Relaxed structures: Be2CuGaTe4

In Be2CuGaTe4, every Ga atom was replaced by Al, Sc or In. Each began in the structure of Be2CuGaTe4, and the atoms and the lattice relaxed within its symmetry.

Be2CuGaTe4 (I-42m), relaxed in PBEsol (VASP):
{"group": "I-42m", "cell": {"a": 5.798, "c": 11.608}, "sites": [["Be", "4d", 0, 0.5, 0.25], ["Cu", "2a", 0, 0, 0], ["Ga", "2b", 0, 0, 0.5], ["Te", "8i", 0.2431, 0.2431, 0.8663]]}

Be2CuGaTe4 (I-42m), relaxed in LDA (GPAW):
{"group": "I-42m", "cell": {"a": 5.735, "c": 11.474}, "sites": [["Be", "4d", 0, 0.5, 0.25], ["Cu", "2a", 0, 0, 0], ["Ga", "2b", 0, 0, 0.5], ["Te", "8i", 0.2426, 0.2426, 0.8664]]}

Be2CuAlTe4 (I-42m), relaxed in PBEsol (VASP):
{"group": "I-42m", "cell": {"a": 5.796, "c": 11.663}, "sites": [["Al", "2b", 0, 0, 0.5], ["Be", "4d", 0, 0.5, 0.25], ["Cu", "2a", 0, 0, 0], ["Te", "8i", 0.2435, 0.2435, 0.8663]]}

Be2CuAlTe4 (I-42m), relaxed in LDA (GPAW):
{"group": "I-42m", "cell": {"a": 5.734, "c": 11.536}, "sites": [["Al", "2b", 0, 0, 0.5], ["Be", "4d", 0, 0.5, 0.25], ["Cu", "2a", 0, 0, 0], ["Te", "8i", 0.2428, 0.2428, 0.8664]]}

Be2CuScTe4 (I-42m), relaxed in PBEsol (VASP):
{"group": "I-42m", "cell": {"a": 5.741, "c": 12.451}, "sites": [["Be", "4d", 0, 0.5, 0.25], ["Cu", "2a", 0, 0, 0], ["Sc", "2b", 0, 0, 0.5], ["Te", "8i", 0.2356, 0.2356, 0.8607]]}

Be2CuScTe4 (I-42m), relaxed in LDA (GPAW):
{"group": "I-42m", "cell": {"a": 5.675, "c": 12.301}, "sites": [["Be", "4d", 0, 0.5, 0.25], ["Cu", "2a", 0, 0, 0], ["Sc", "2b", 0, 0, 0.5], ["Te", "8i", 0.2353, 0.2353, 0.8611]]}

Be2CuInTe4 (I-42m), relaxed in PBEsol (VASP):
{"group": "I-42m", "cell": {"a": 5.881, "c": 11.91}, "sites": [["Be", "4d", 0, 0.5, 0.25], ["Cu", "2a", 0, 0, 0], ["In", "2b", 0, 0, 0.5], ["Te", "8i", 0.232, 0.232, 0.8615]]}

Be2CuInTe4 (I-42m), relaxed in LDA (GPAW):
{"group": "I-42m", "cell": {"a": 5.816, "c": 11.746}, "sites": [["Be", "4d", 0, 0.5, 0.25], ["Cu", "2a", 0, 0, 0], ["In", "2b", 0, 0, 0.5], ["Te", "8i", 0.232, 0.232, 0.8619]]}

Be2CuScTe4 (I-42m), held on the lattice of Be2CuGaTe4, relaxed in HSE06 (VASP):
{"group": "I-42m", "cell": {"a": 5.83, "c": 11.708}, "sites": [["Be", "4d", 0, 0.5, 0.25], ["Cu", "2a", 0, 0, 0], ["Sc", "2b", 0, 0, 0.5], ["Te", "8i", 0.2356, 0.2356, 0.8598]]}

Be2CuScTe4 (I-42m), held on the lattice of Be2CuGaTe4, relaxed in PBEsol (VASP):
{"group": "I-42m", "cell": {"a": 5.798, "c": 11.608}, "sites": [["Be", "4d", 0, 0.5, 0.25], ["Cu", "2a", 0, 0, 0], ["Sc", "2b", 0, 0, 0.5], ["Te", "8i", 0.234, 0.234, 0.8606]]}

Be2CuScTe4 (I-42m), held on the lattice of Be2CuGaTe4, relaxed in r2SCAN (VASP):
{"group": "I-42m", "cell": {"a": 5.844, "c": 11.691}, "sites": [["Be", "4d", 0, 0.5, 0.25], ["Cu", "2a", 0, 0, 0], ["Sc", "2b", 0, 0, 0.5], ["Te", "8i", 0.2345, 0.2345, 0.861]]}

Be2CuScTe4 (I-42m), held on the lattice of Be2CuGaTe4, relaxed in LDA (GPAW):
{"group": "I-42m", "cell": {"a": 5.735, "c": 11.474}, "sites": [["Be", "4d", 0, 0.5, 0.25], ["Cu", "2a", 0, 0, 0], ["Sc", "2b", 0, 0, 0.5], ["Te", "8i", 0.2339, 0.2339, 0.861]]}
